Relaxed crystal structures

Mg3SbAs (C2/m), relaxed in r2SCAN+rVV10:
{"group": "C2/m", "cell": {"a": 14.592, "b": 4.568, "c": 7.862, "beta": 97.13}, "sites": [["Mg", "4i", 0.0462, 0, 0.2025], ["Mg", "4i", 0.1771, 0, 0.5957], ["Mg", "4i", 0.3183, 0, 0.949], ["Sb", "4i", 0.3767, 0, 0.614], ["As", "4i", 0.1299, 0, 0.9091]]}

Mg3SbAs (P21/m), relaxed in r2SCAN+rVV10:
{"group": "P2_1/m", "cell": {"a": 7.677, "b": 4.389, "c": 6.955, "beta": 89.73}, "sites": [["Mg", "2e", 0.227, 0.25, -0.0058], ["Mg", "2e", 0.598, 0.25, 0.6429], ["Mg", "2e", 0.928, 0.25, 0.3658], ["Sb", "2e", 0.59, 0.25, 0.225], ["As", "2e", 0.9221, 0.25, 0.7636]]}

Mg3SbAs (R-3), relaxed in r2SCAN+rVV10:
{"group": "R-3", "cell": {"a": 7.05, "c": 17.293}, "sites": [["Sb", "6c", 0, 0, 0.3761], ["As", "6c", 0, 0, 0.1358], ["Mg", "18f", 0.2838, 0.0247, 0.2476]]}

Mg3SbAs (Pnma), relaxed in r2SCAN+rVV10:
{"group": "Pnma", "cell": {"a": 6.896, "b": 10.142, "c": 6.986}, "sites": [["As", "4b", 0, 0, 0.5], ["Sb", "4c", 0.0247, 0.25, 0.9822], ["Mg", "4c", 0.4278, 0.25, 0.1246], ["Mg", "8d", 0.2678, 0.0826, 0.7314]]}

Mg3SbAs (C2/c), relaxed in r2SCAN+rVV10:
{"group": "C2/c", "cell": {"a": 14.913, "b": 9.106, "c": 7.804, "beta": 105.16}, "sites": [["Mg", "8f", 0.2911, 0.1238, 0.1468], ["Mg", "8f", 0.423, 0.3917, 0.3834], ["Mg", "8f", 0.0632, 0.6303, 0.6053], ["As", "8f", 0.1165, 0.1359, -0.0372], ["Sb", "8f", 0.1359, 0.6291, -0.0195]]}

Mg3SbAs (P63mc), relaxed in r2SCAN+rVV10:
{"group": "P6_3mc", "cell": {"a": 4.507, "c": 14.975}, "sites": [["Sb", "2a", 0, 0, 0], ["As", "2b", "1/3", "2/3", 0.2475], ["Mg", "2b", "1/3", "2/3", 0.0779], ["Mg", "2b", "1/3", "2/3", 0.4169], ["Mg", "2a", 0, 0, 0.2341]]}

Mg3SbAs (Pnma), relaxed in r2SCAN+rVV10:
{"group": "Pnma", "cell": {"a": 14.984, "b": 4.5, "c": 7.781}, "sites": [["Sb", "4c", 0.0122, 0.25, 0.7506], ["As", "4c", 0.2473, 0.25, 0.0884], ["Mg", "4c", 0.0782, 0.25, 0.1002], ["Mg", "4c", 0.4161, 0.25, 0.0655], ["Mg", "4c", 0.2284, 0.25, 0.7539]]}

Mg3SbAs (R3m), relaxed in r2SCAN+rVV10:
{"group": "R3m", "cell": {"a": 4.499, "c": 22.533}, "sites": [["Sb", "3a", 0, 0, 0], ["As", "3a", 0, 0, 0.4973], ["Mg", "3a", 0, 0, 0.3844], ["Mg", "3a", 0, 0, 0.6098], ["Mg", "3a", 0, 0, 0.1473]]}

Mg3SbAs (Cmmm), relaxed in r2SCAN+rVV10:
{"group": "Cmmm", "cell": {"a": 8.615, "b": 13.124, "c": 4.543}, "sites": [["Mg", "4i", 0, 0.3754, 0], ["Mg", "8q", 0.2139, 0.1296, 0.5], ["As", "4j", 0, 0.273, 0.5], ["Sb", "4g", 0.2258, 0, 0]]}

Mg3SbAs (C2/m), relaxed in r2SCAN+rVV10:
{"group": "C2/m", "cell": {"a": 15.444, "b": 4.376, "c": 8.037, "beta": 99.96}, "sites": [["Mg", "4i", 0.0609, 0, 0.2097], ["Mg", "4i", 0.1826, 0, 0.5699], ["Mg", "4i", 0.3117, 0, 0.928], ["As", "4i", 0.3603, 0, 0.627], ["Sb", "4i", 0.1211, 0, 0.8814]]}

Mg3SbAs (C2/m), relaxed in r2SCAN+rVV10:
{"group": "C2/m", "cell": {"a": 15.684, "b": 4.607, "c": 7.792, "beta": 98.07}, "sites": [["As", "4i", 0.0978, 0, 0.8581], ["Sb", "4i", 0.369, 0, 0.6105], ["Mg", "4i", 0.0747, 0, 0.1769], ["Mg", "4i", 0.1887, 0, 0.6081], ["Mg", "4i", 0.4423, 0, 0.2831]]}

Mg3SbAs (I212121), relaxed in r2SCAN+rVV10:
{"group": "I2_12_12_1", "cell": {"a": 6.505, "b": 6.481, "c": 12.513}, "sites": [["As", "4a", 0.2746, 0, 0.25], ["Sb", "4b", 0.25, 0.4901, 0], ["Mg", "4c", 0, 0.25, 0.1481], ["Mg", "4c", 0, 0.25, 0.6205], ["Mg", "4c", 0, 0.25, 0.8707]]}

Mg3SbAs (C2/m), relaxed in HSE06+D3:
{"group": "C2/m", "cell": {"a": 14.327, "b": 4.508, "c": 7.697, "beta": 96.48}, "sites": [["Mg", "4i", 0.045, 0, 0.2068], ["Mg", "4i", 0.1792, 0, 0.5966], ["Mg", "4i", 0.319, 0, 0.9463], ["Sb", "4i", 0.3802, 0, 0.6069], ["As", "4i", 0.1299, 0, 0.911]]}

Mg3SbAs (P63mc), relaxed in HSE06+D3:
{"group": "P6_3mc", "cell": {"a": 4.451, "c": 14.703}, "sites": [["Sb", "2a", 0, 0, 0], ["As", "2b", "1/3", "2/3", 0.248], ["Mg", "2b", "1/3", "2/3", 0.0777], ["Mg", "2b", "1/3", "2/3", 0.4179], ["Mg", "2a", 0, 0, 0.2345]]}
